Relaxed structures from a DFT study of interstitial H near the interface of amorphous ZrO2 on amorphous Al2O3

They can include metastable forms and reference structures, such as a clean host or a free molecule. Learned potentials proposed many of the starting structures, and made any amorphous part.

A periodic cell (Al52HO158Zr40, charge +1), relaxed in r2SCAN:
251
Lattice="11 0 0 0 11 0 0 0 23.5601" pbc="T T T"
O 0.716 4.515 0.133
Al 3.291 7.141 0.123
Zr 0.029 6.569 0.168
Zr 4.63 2.248 0.443
O 7.136 7.3 0.405
Zr 1.138 9.473 0.41
O 9.625 3.104 0.523
O 2.329 0.155 0.596
O 3.736 5.404 0.56
Zr 8.155 1.784 0.855
O 10.126 8.299 1.054
Zr 8.061 8.935 1.083
Zr 4.504 9.98 1.079
O 1.691 7.551 1.278
O 4.399 7.76 1.446
O 8.642 10.937 1.415
O 7.423 5.013 1.57
O 0.863 1.948 1.67
O 6.338 9.833 1.783
Zr 5.33 5.764 1.915
O 4.357 1.06 2.008
O 5.001 3.653 2.014
O 10.228 5.872 2.103
Zr 0.02 3.812 2.169
O 0.774 9.81 2.413
O 6.974 1.601 2.594
O 3.339 9.86 2.731
Zr 2.099 0.6 2.782
O 1.626 4.322 3.097
Zr 10.638 8.053 3.074
O 8.516 8.932 3.129
Zr 2.975 7.921 3.284
Zr 8.284 5.338 3.387
O 3.939 6.126 3.404
O 6.657 6.711 3.362
Zr 7.435 10.775 3.515
Zr 5.205 2.362 3.608
O 9.497 3.606 3.561
O 1.242 7.065 3.935
O 3.317 1.586 4.133
O 9.114 0.757 4.17
O 6.945 3.922 4.212
O 9.383 6.937 4.398
O 1.003 0.756 4.484
O 6.036 9.531 4.46
Zr 2.673 4.978 4.648
O 4.416 3.886 4.72
Zr 7.453 7.936 4.879
Zr 8.367 2.505 5.018
O 10.879 8.961 4.981
O 6.531 1.396 5.116
O 3.425 8.373 5.186
Zr 10.421 10.85 5.511
O 8.427 9.734 5.606
O 1.825 3.388 5.682
O 7.493 5.976 5.721
Zr 2.372 1.404 6.002
Zr 5.815 4.736 6.017
Zr 10.901 7.141 6.07
O 1.592 5.911 6.185
Zr 4.78 9.44 6.167
O 4.19 0.411 6.284
O 10.033 1.969 6.284
O 10.181 5.17 6.301
O 4.148 5.895 6.46
O 7.688 3.453 6.711
O 6.52 8.313 6.675
O 1.329 10.856 6.783
O 4.843 3.232 7.227
Zr 0.725 4.127 7.235
Zr 5.761 1.41 7.493
Zr 8.472 5.243 7.541
O 1.098 8.082 7.461
O 9.356 7.339 7.635
Zr 7.828 9.71 7.568
O 9.938 10.458 7.554
O 7.794 0.819 7.676
Zr 2.876 6.897 7.702
O 1.529 2.316 7.947
O 6.405 5.263 8.01
O 3.766 8.735 7.989
O 5.834 10.352 7.95
Zr 9.57 1.62 8.264
O 9.983 3.748 8.434
Zr 0.747 9.874 8.449
O 1.542 5.45 8.571
O 3.943 0.988 8.849
Zr 5.085 4.176 9.078
O 6.147 2.385 9.293
O 10.977 0.715 9.546
O 4.094 6.036 9.459
O 8.426 9.333 9.489
O 8.579 5.596 9.572
Zr 4.31 10.056 9.556
Zr 2.255 1.767 9.787
O 3.188 3.631 9.841
O 2.187 10.417 9.845
Zr 9.477 7.46 9.883
O 0.075 8.704 10.034
O 8.937 2.191 10.137
O 5.802 8.504 10.174
O 2.316 7.417 10.303
Zr 2.111 5.348 10.526
O 0.763 3.753 10.634
Zr 9.582 4.08 10.621
O 5.823 10.966 10.684
O 5.578 4.024 11.136
O 10.633 6.093 11.084
Zr 4.479 7.281 11.092
Zr 7.295 9.642 11.156
Zr 5.681 1.882 11.265
Zr 10.14 0.88 11.481
O 3.753 1.54 11.499
O 3.702 9.132 11.486
O 8.458 7.85 11.557
Zr 1.561 8.978 11.551
O 1.278 1.482 11.741
O 8.145 0.434 11.957
O 8.206 4.454 12.164
O 6.172 6.608 12.233
O 10.157 2.739 12.319
Al 0.853 3.204 12.345
Al 6.493 4.878 12.3
O 3.268 5.922 12.252
O 10.905 10.112 12.273
Al 2.702 1.279 12.916
Al 10.761 6.316 12.855
O 1.135 7.468 12.999
Al 7.594 7.376 13.089
O 7.07 9.135 13.138
O 6.336 2.007 13.16
O 0.666 4.82 13.185
O 2.129 10.47 13.247
O 2.198 2.956 13.512
Al 8.032 1.316 13.604
O 9.093 6.335 13.679
Al 2.697 6.619 13.825
O 9.781 0.679 13.913
Al 0.33 10.628 14.01
O 4.021 0.772 14.092
Al 8.373 4.55 14.108
O 6.59 4.707 14.058
O 3.524 8.19 14.118
Al 3.567 9.986 14.256
O 8.615 2.821 14.482
Al 5.534 1.406 14.752
Al 1.491 4.084 14.794
O 4.338 5.971 14.831
Al 6.927 9.636 14.82
O 7.071 0.414 14.854
O 6.791 7.466 14.935
O 0.899 1.167 15.005
Al 10.217 2.086 15.055
Al 4.906 7.638 15.19
O 5.178 9.579 15.234
Al 5.392 4.695 15.336
O 1.855 5.819 15.263
O 0.349 9.451 15.302
O 10.807 3.804 15.437
O 5.206 2.954 15.604
O 8.336 9.227 15.85
H 1.923 9.942 15.921
O 2.789 10.443 15.887
O 8.341 5.249 15.965
Al 2.266 1.334 16.116
O 2.351 3.186 16.142
Al 8.212 7.305 16.112
O 9.968 7.039 16.387
O 9.654 1.26 16.525
Al 10.107 5.041 16.591
O 4.965 0.741 16.742
Al 0.012 8.44 16.657
Al 9.099 10.564 16.724
O 4.446 7.905 16.898
Al 1.973 6.131 17.014
O 5.838 5.035 17.077
Al 4.388 10.021 17.058
Al 5.371 2.338 17.294
O 1.562 7.826 17.386
Al 7.549 4.552 17.478
O 7.057 2.777 17.638
O 0.492 5.38 17.632
O 7.412 7.304 17.721
O 10.315 9.753 17.739
O 2.479 1.469 17.849
Al 8.646 1.964 17.785
O 9.312 3.879 17.824
O 7.989 0.204 17.939
Al 2.514 3.319 17.937
O 3.117 5.208 17.994
Al 5.725 7.8 18.091
O 5.7 9.567 18.261
O 3.035 10.012 18.344
O 4.33 3.16 18.528
Al 4.833 5.047 18.586
Al 2.171 8.608 18.864
Al 7.065 10.279 19.071
O 1.186 3.518 19.162
O 7.739 5.156 19.17
O 5.287 6.648 19.328
Al 2.707 0.456 19.399
O 9.216 2.056 19.44
Al 0.27 5.06 19.385
Al 8.096 6.96 19.448
Al 10.691 10.381 19.387
O 0.888 0.599 19.709
O 9.827 6.806 19.655
Al 8.812 3.83 19.777
O 7.776 8.845 19.785
O 0.685 8.985 19.771
O 1.22 6.288 20.184
O 3.07 7.952 20.199
O 5.323 4.458 20.349
O 6.72 0.48 20.358
O 2.775 1.974 20.411
Al 1.014 2.246 20.391
Al 3.967 3.227 20.57
Al 0.056 7.581 20.606
O 9.471 10.777 20.574
O 10.257 4.291 20.706
O 3.775 10.632 20.736
Al 8.295 1.31 20.771
O 7.836 3.084 21.072
Al 5.718 6.073 21.14
Al 2.763 6.344 21.06
O 7.287 6.911 21.136
O 2.987 4.532 21.35
Al 3.988 8.893 21.409
Al 5.274 0.294 21.469
Al 7.275 8.632 21.487
O 5.05 2.255 21.603
O 5.695 9.358 21.692
Al 6.379 3.445 21.883
O 4.349 6.947 21.946
O 0.436 2.42 22.077
O 0.08 8.084 22.299
Al 9.552 10.627 22.33
O 8.515 1.032 22.514
Al 10.331 3.859 22.563
O 6.349 5.065 22.569
O 8.432 9.304 22.617
O 1.961 6.36 22.675
O 9.403 5.499 22.929
Al 2.482 4.546 23.124
O 3.138 8.929 23.062
O 0.093 10.968 23.067
O 5.083 0.348 23.233
O 2.749 2.77 23.431
Al 1.259 1.529 23.498
O 6.585 2.681 23.52
Al 7.723 5.718 23.492

A periodic cell (Al52HO158Zr40, net moment 1 μB), relaxed in r2SCAN:
251
Lattice="11 0 0 0 11 0 0 0 23.5601" pbc="T T T"
O 0.707 4.493 0.115
Al 3.262 7.131 0.114
Zr 0.031 6.555 0.17
Zr 4.626 2.231 0.448
O 6.961 7.204 0.442
Zr 1.114 9.459 0.401
O 9.61 3.067 0.505
O 2.319 0.146 0.577
O 3.728 5.411 0.553
Zr 8.148 1.736 0.833
O 10.15 8.331 1.009
Zr 4.489 9.96 1.061
Zr 8.029 8.758 1.152
O 1.694 7.535 1.26
O 4.369 7.775 1.427
O 8.579 10.887 1.433
O 7.429 4.979 1.558
O 0.845 1.923 1.652
O 6.307 9.779 1.775
Zr 5.366 5.816 1.884
O 4.379 1.055 2.009
O 5.002 3.668 1.983
O 10.279 5.838 2.098
Zr 0 3.79 2.153
O 0.778 9.807 2.393
O 6.995 1.653 2.602
O 3.337 9.868 2.731
Zr 2.079 0.587 2.768
O 1.643 4.285 3.042
Zr 10.566 8.034 3.049
O 8.525 9.021 3.198
Zr 8.342 5.405 3.324
Zr 2.931 7.934 3.269
O 3.928 6.165 3.378
O 6.662 6.751 3.353
Zr 7.405 10.789 3.413
Zr 5.189 2.417 3.597
O 9.497 3.595 3.553
O 1.233 7.022 3.929
O 3.298 1.607 4.112
O 6.938 3.974 4.201
O 9.027 0.724 4.269
O 9.396 6.963 4.431
O 0.971 0.754 4.464
O 6.069 9.608 4.5
Zr 2.637 5.007 4.577
O 4.394 3.94 4.691
Zr 7.46 7.964 4.908
Zr 8.352 2.545 5.006
O 10.949 8.974 4.966
O 6.446 1.516 5.175
O 3.42 8.397 5.181
Zr 10.411 10.822 5.53
O 1.79 3.416 5.632
O 7.506 6.026 5.745
O 8.529 9.594 5.725
Zr 2.336 1.437 5.961
Zr 5.84 4.772 5.967
Zr 10.929 7.165 6.053
O 1.615 5.928 6.178
Zr 4.765 9.471 6.161
O 4.146 0.443 6.309
O 10.061 2.013 6.283
O 10.197 5.192 6.296
O 4.185 5.939 6.475
O 7.711 3.492 6.705
O 6.484 8.342 6.694
O 1.318 10.88 6.779
O 4.851 3.285 7.182
Zr 0.738 4.146 7.21
Zr 5.773 1.456 7.392
Zr 8.496 5.282 7.547
O 1.111 8.108 7.46
O 7.803 0.831 7.608
Zr 7.814 9.719 7.603
O 9.95 10.493 7.605
Zr 2.896 6.92 7.67
O 9.399 7.325 7.691
O 1.601 2.354 7.915
O 5.825 10.406 7.945
O 6.437 5.321 7.99
O 3.757 8.775 7.993
Zr 9.569 1.639 8.232
O 10.016 3.766 8.443
Zr 0.777 9.892 8.448
O 1.546 5.48 8.562
O 4.01 1.052 8.927
Zr 5.095 4.255 9.004
O 6.197 2.459 9.195
O 4.089 6.095 9.433
O 0.042 0.785 9.521
O 8.421 9.314 9.512
Zr 4.332 10.088 9.545
O 8.601 5.605 9.595
Zr 2.254 1.803 9.783
O 3.22 3.672 9.803
O 2.213 10.446 9.846
Zr 9.504 7.466 9.901
O 8.94 2.184 10.12
O 0.087 8.743 10.054
O 5.802 8.523 10.168
O 2.303 7.431 10.353
Zr 2.126 5.351 10.501
O 0.823 3.719 10.646
Zr 9.612 4.066 10.606
O 5.853 10.983 10.712
Zr 5.614 1.932 11.068
O 5.605 4.092 11.052
O 10.689 6.087 11.095
Zr 4.484 7.302 11.086
Zr 7.301 9.633 11.192
Zr 10.198 0.856 11.44
O 3.707 1.629 11.472
O 3.705 9.154 11.489
O 8.487 7.87 11.602
Zr 1.585 8.985 11.571
O 1.288 1.441 11.774
O 8.239 0.35 11.936
O 8.256 4.49 12.151
O 3.281 5.928 12.245
O 6.186 6.605 12.228
O 10.168 2.727 12.275
Al 6.533 4.871 12.257
O 10.945 10.112 12.305
Al 0.878 3.171 12.364
Al 2.743 1.23 12.914
O 6.475 2.126 12.91
Al 10.801 6.297 12.869
Al 7.603 7.371 13.107
O 1.157 7.473 13.061
O 0.683 4.781 13.211
O 6.993 9.119 13.185
O 2.119 10.477 13.402
Al 8.118 1.367 13.491
O 2.221 2.901 13.55
O 9.137 6.333 13.695
O 4.247 0.661 13.844
Al 2.738 6.62 13.819
O 9.803 0.741 13.878
O 6.615 4.649 14.022
Al 0.314 10.68 14.047
Al 8.408 4.565 14.097
O 3.581 8.202 14.162
Al 5.629 1.566 14.381
Al 3.59 10.029 14.414
O 8.64 2.84 14.455
O 7.038 0.511 14.72
Al 1.514 4.054 14.819
O 4.386 5.922 14.772
Al 6.899 9.752 14.835
O 6.839 7.299 14.885
O 0.849 1.192 15.073
Al 10.206 2.11 15.086
Al 5.032 7.594 15.076
O 1.911 5.805 15.246
Al 5.431 4.638 15.298
O 5.226 9.498 15.424
O 10.826 9.645 15.397
O 5.22 2.86 15.533
O 10.827 3.809 15.487
O 8.242 9.177 15.833
O 3.051 10.758 15.948
O 8.409 5.202 15.953
Al 8.256 7.286 16.053
Al 2.175 1.302 16.216
O 2.369 3.175 16.178
O 10.025 7.052 16.353
O 9.63 1.22 16.511
Al 9.336 10.419 16.546
Al 10.172 5.113 16.596
Al 0.062 8.454 16.666
O 4.642 7.424 16.858
Al 2.004 6.147 16.984
H 4.294 6.523 16.975
O 5.855 4.884 17.074
Al 4.354 10.339 17.167
Al 5.472 2.461 17.301
O 1.646 7.87 17.307
O 5.231 0.801 17.388
Al 7.644 4.633 17.517
O 7.216 2.83 17.562
O 0.586 5.426 17.596
O 7.488 7.119 17.688
Al 8.501 1.65 17.762
O 10.35 9.671 17.816
O 8.029 10.96 17.825
O 2.43 1.494 17.93
O 3.232 5.318 17.934
Al 2.512 3.321 17.961
O 9.486 4.262 18.068
Al 5.869 7.728 18.139
O 5.587 9.425 18.182
O 2.992 10.029 18.375
O 4.318 3.206 18.541
Al 4.899 4.99 18.653
Al 2.156 8.61 18.863
Al 6.947 10.227 18.954
O 1.169 3.544 19.153
O 9.139 1.987 19.344
Al 0.102 5.032 19.297
O 7.602 5.072 19.277
Al 2.666 0.46 19.45
O 5.362 6.602 19.352
Al 10.684 10.336 19.435
Al 8.062 6.857 19.509
O 9.794 6.747 19.66
O 7.587 8.736 19.703
O 0.838 0.595 19.758
Al 8.78 3.762 19.772
O 0.691 8.937 19.801
O 1.163 6.207 20.156
O 3.066 7.887 20.152
O 6.697 0.395 20.295
Al 0.982 2.275 20.395
O 5.293 4.426 20.403
O 2.735 1.97 20.45
Al 3.942 3.199 20.6
Al 0.045 7.515 20.603
O 9.417 10.676 20.587
Al 8.271 1.217 20.746
O 10.217 4.201 20.73
O 3.731 10.603 20.746
O 7.811 2.977 21.046
Al 2.711 6.293 21.033
Al 5.713 6.036 21.19
O 7.297 6.877 21.215
O 2.961 4.503 21.356
Al 3.95 8.848 21.393
Al 5.252 0.253 21.453
Al 7.222 8.616 21.466
O 5.048 2.197 21.57
O 5.647 9.331 21.675
Al 6.374 3.383 21.869
O 4.323 6.92 21.926
O 0.427 2.391 22.088
O 0.044 8.046 22.275
Al 9.494 10.53 22.366
O 8.466 0.949 22.497
Al 10.325 3.836 22.564
O 6.348 4.995 22.569
O 8.366 9.208 22.646
O 1.939 6.345 22.657
O 9.389 5.488 22.94
O 3.104 8.906 23.032
Al 2.476 4.534 23.135
O 0.047 10.93 23.06
O 5.075 0.325 23.22
O 2.748 2.759 23.432
Al 1.252 1.511 23.489
O 6.578 2.631 23.505
Al 7.703 5.684 23.484

A periodic cell (Al52HO158Zr40, charge +1), relaxed in r2SCAN:
251
Lattice="11 0 0 0 11 0 0 0 23.5601" pbc="T T T"
O 0.68 4.514 0.132
Zr 10.993 6.569 0.145
Al 3.253 7.135 0.101
Zr 4.596 2.249 0.44
Zr 1.102 9.472 0.396
O 9.588 3.099 0.515
O 7.083 7.282 0.465
O 2.295 0.156 0.585
O 3.697 5.406 0.555
Zr 8.119 1.784 0.836
O 10.097 8.301 1.037
Zr 8.036 8.928 1.073
Zr 4.476 9.975 1.07
O 1.647 7.548 1.274
O 4.364 7.764 1.427
O 8.599 10.937 1.426
O 7.41 4.997 1.581
O 0.825 1.94 1.662
O 6.309 9.821 1.775
Zr 5.323 5.777 1.884
O 4.335 1.06 2.004
O 4.982 3.66 2.006
O 10.2 5.875 2.102
Zr 10.993 3.809 2.152
O 0.75 9.807 2.399
O 6.96 1.607 2.6
O 3.316 9.861 2.725
Zr 2.075 0.6 2.768
O 1.612 4.319 3.058
Zr 10.629 8.036 3.052
O 8.499 8.925 3.117
Zr 2.955 7.919 3.265
Zr 8.272 5.335 3.389
O 3.924 6.132 3.38
O 6.633 6.697 3.371
Zr 7.421 10.772 3.48
Zr 5.185 2.375 3.598
O 9.483 3.6 3.561
O 1.233 7.042 3.925
O 3.296 1.596 4.117
O 9.085 0.734 4.19
O 6.935 3.913 4.215
O 9.379 6.941 4.393
O 0.986 0.744 4.471
O 6.04 9.544 4.458
Zr 2.651 4.979 4.606
O 4.4 3.902 4.703
Zr 7.45 7.93 4.872
Zr 8.36 2.499 5.014
O 10.896 8.951 4.961
O 6.498 1.417 5.139
O 3.417 8.372 5.168
Zr 10.417 10.826 5.508
O 1.798 3.387 5.634
O 8.451 9.681 5.622
O 7.511 5.965 5.708
Zr 2.357 1.407 5.978
Zr 5.813 4.751 5.992
Zr 10.904 7.134 6.053
Zr 4.773 9.435 6.147
O 1.599 5.906 6.171
O 4.174 0.407 6.269
O 10.053 1.969 6.27
O 10.185 5.166 6.287
O 4.161 5.909 6.454
O 7.716 3.44 6.716
O 6.508 8.297 6.664
O 1.327 10.851 6.769
O 4.856 3.242 7.194
Zr 0.733 4.118 7.207
Zr 5.77 1.408 7.419
Zr 8.487 5.238 7.537
O 1.097 8.075 7.451
O 7.798 0.797 7.626
O 9.368 7.323 7.645
Zr 7.828 9.683 7.565
O 9.944 10.448 7.558
Zr 2.879 6.894 7.687
O 1.591 2.328 7.911
O 5.838 10.351 7.924
O 6.424 5.277 7.988
O 3.763 8.739 7.974
Zr 9.554 1.617 8.228
O 10.008 3.734 8.426
Zr 0.772 9.864 8.434
O 1.541 5.442 8.552
O 3.984 0.991 8.847
Zr 5.098 4.193 9.038
O 6.184 2.4 9.225
O 4.105 6.047 9.426
O 0.021 0.742 9.489
O 8.437 9.303 9.486
Zr 4.336 10.047 9.533
O 8.611 5.578 9.577
Zr 2.292 1.772 9.76
O 3.206 3.646 9.808
O 2.212 10.414 9.829
Zr 9.502 7.447 9.89
O 0.083 8.726 10.05
O 8.939 2.167 10.117
O 5.821 8.492 10.148
O 2.311 7.412 10.276
Zr 2.111 5.341 10.502
Zr 9.615 4.049 10.61
O 0.786 3.725 10.657
O 5.869 10.957 10.668
Zr 5.717 1.89 11.15
O 5.633 4.041 11.081
O 10.681 6.074 11.08
Zr 4.513 7.26 11.066
Zr 7.315 9.615 11.163
Zr 10.213 0.827 11.397
O 3.789 1.596 11.448
Zr 1.603 8.95 11.544
O 3.718 9.111 11.453
O 8.492 7.848 11.581
O 1.332 1.444 11.718
O 8.26 0.341 11.949
O 8.281 4.447 12.16
O 3.272 5.915 12.206
O 6.209 6.574 12.203
O 10.18 2.637 12.301
Al 6.558 4.846 12.279
O 10.966 10.112 12.3
Al 0.873 3.15 12.366
Al 2.795 1.251 12.881
Al 10.795 6.281 12.856
O 6.507 2.082 13.004
O 1.164 7.444 12.999
Al 7.597 7.356 13.097
O 7.01 9.108 13.142
O 0.654 4.759 13.219
O 2.17 10.515 13.323
Al 8.148 1.296 13.547
O 2.207 2.881 13.547
O 9.129 6.327 13.688
Al 2.764 6.604 13.802
O 4.242 0.695 13.909
O 9.792 0.605 14.026
O 6.657 4.675 14.045
Al 0.387 10.704 13.989
Al 8.436 4.538 14.12
O 3.56 8.209 14.124
Al 3.612 10.023 14.369
Al 5.657 1.527 14.498
O 8.677 2.801 14.469
O 4.403 5.921 14.679
O 7.066 0.437 14.773
Al 1.521 4.063 14.835
Al 6.891 9.656 14.815
O 6.804 7.406 14.919
O 0.849 1.153 15.118
Al 10.216 2.076 15.147
O 1.953 5.809 15.244
Al 4.911 7.583 15.189
Al 5.434 4.678 15.301
O 0.544 9.418 15.319
O 5.201 9.514 15.405
O 5.246 2.908 15.539
O 10.834 3.793 15.514
H 1.428 9.739 15.663
O 8.342 9.214 15.791
O 2.925 10.629 15.922
O 8.415 5.222 15.971
Al 8.208 7.288 16.088
Al 2.227 1.306 16.21
O 2.398 3.163 16.161
O 9.974 7.081 16.37
O 9.571 1.252 16.591
Al 10.211 5.136 16.61
Al 0.039 8.406 16.742
Al 9.05 10.533 16.705
O 4.336 7.477 16.862
Al 2.197 6.21 16.991
O 5.134 0.779 17.125
O 5.846 4.966 17.063
Al 4.323 10.242 17.117
Al 5.433 2.432 17.288
O 1.608 7.876 17.381
Al 7.613 4.667 17.515
O 0.663 5.477 17.544
O 7.163 2.874 17.573
O 7.367 7.224 17.682
O 10.319 9.777 17.689
Al 8.466 1.763 17.828
O 7.888 0.076 17.918
O 2.46 1.509 17.923
Al 2.512 3.357 17.959
Al 5.622 7.677 18.017
O 9.511 4.318 18.09
O 3.165 5.177 18.055
O 5.559 9.419 18.213
O 2.981 10.051 18.387
O 4.372 3.164 18.568
Al 4.875 5.005 18.628
Al 2.139 8.64 18.886
Al 6.876 10.216 19.04
O 1.129 3.527 19.127
Al 0.127 5.037 19.236
O 7.58 5.138 19.251
Al 2.663 0.488 19.442
O 9.107 2.09 19.387
O 5.291 6.617 19.361
Al 10.663 10.393 19.381
Al 7.988 6.951 19.47
O 9.724 6.832 19.62
O 0.835 0.62 19.732
O 0.615 8.969 19.744
Al 8.768 3.874 19.813
O 7.663 8.825 19.76
O 1.114 6.239 20.151
O 3.008 7.932 20.202
O 6.649 0.459 20.322
Al 0.966 2.294 20.389
O 5.295 4.446 20.434
O 2.72 1.995 20.453
O 9.411 10.787 20.537
Al 3.933 3.224 20.588
Al 10.984 7.546 20.575
O 10.225 4.271 20.74
Al 8.224 1.306 20.758
O 3.716 10.63 20.764
Al 2.663 6.314 21.023
O 7.792 3.074 21.089
Al 5.673 6.078 21.185
O 7.247 6.918 21.194
O 2.935 4.526 21.349
Al 3.936 8.875 21.413
Al 5.221 0.297 21.475
Al 7.22 8.645 21.477
O 5.012 2.239 21.615
O 5.64 9.359 21.696
Al 6.328 3.462 21.882
O 4.29 6.952 21.949
O 0.4 2.412 22.086
O 0.024 8.07 22.267
Al 9.514 10.618 22.297
O 8.459 1.008 22.498
Al 10.301 3.857 22.555
O 6.304 5.07 22.618
O 8.39 9.297 22.602
O 1.911 6.359 22.663
O 9.365 5.503 22.937
O 0.049 10.954 23.047
Al 2.444 4.545 23.123
O 3.086 8.928 23.06
O 5.063 0.346 23.24
O 2.715 2.772 23.437
Al 1.228 1.529 23.488
O 6.55 2.683 23.519
Al 7.697 5.719 23.508
